Relaxed surfaces of OHg2Ac (P4/nmm)

Miller indices refer to the conventional cell with roughly a = 4.3 Å, c = 10.9 Å. A slab's termination, or an adsorbate's site, needn't be the most stable one. Unless it was free, the lattice is the bulk crystal's, which may come from another functional.

A (001) slab (8 Ac, 16 Hg and 8 O atoms), relaxed in r2SCAN:
32
Lattice="6.3039 0 0 0 6.3039 0 0 0 35.0579" pbc="T T F"
Hg 5.99 1.055 9.038
Hg 2.837 1.689 9.041
Hg 0.317 4.207 9.038
Hg 3.471 4.841 9.041
Ac 4.73 2.943 11.785
Ac 1.578 6.095 11.785
O 0.004 1.369 12.849
O 3.156 1.365 12.849
O 0 4.521 12.849
O 3.152 4.517 12.849
Ac 1.578 2.943 14.112
Ac 4.73 6.095 14.112
Hg 4.73 2.943 15.71
Hg 1.578 6.095 15.71
Hg 0.001 1.367 17.655
Hg 3.153 1.367 17.654
Hg 0.002 4.519 17.655
Hg 3.154 4.519 17.654
Hg 1.578 2.943 19.598
Hg 4.729 6.095 19.598
Ac 4.73 2.943 21.196
Ac 1.578 6.095 21.196
O 0.004 1.365 22.459
O 3.156 1.369 22.46
O 0 4.517 22.459
O 3.152 4.521 22.46
Ac 1.578 2.943 23.524
Ac 4.73 6.095 23.524
Hg 2.838 1.055 26.271
Hg 5.988 1.689 26.268
Hg 3.469 4.207 26.271
Hg 0.319 4.841 26.268

A (001) slab (4 Ac, 8 Hg and 4 O atoms), relaxed in r2SCAN with the first 7 atoms held:
16
Lattice="4.4575 0 0 0 4.4575 0 0 0 33.1087" pbc="T T F"
Hg 1.114 1.114 13.63
Hg 3.343 1.114 15.58
Hg 1.114 3.343 15.58
Hg 3.343 3.343 17.529
Ac 1.114 1.114 19.235
O 3.343 1.114 20.394
O 1.114 3.343 20.394
Hg 3.343 3.343 7.758
Ac 1.114 1.114 9.745
O 3.343 1.114 10.793
O 1.114 3.343 10.793
Ac 3.343 3.343 12.06
Ac 3.343 3.343 21.499
Hg 1.114 1.114 23.411
Hg 3.343 1.114 25.405
Hg 1.114 3.343 25.405
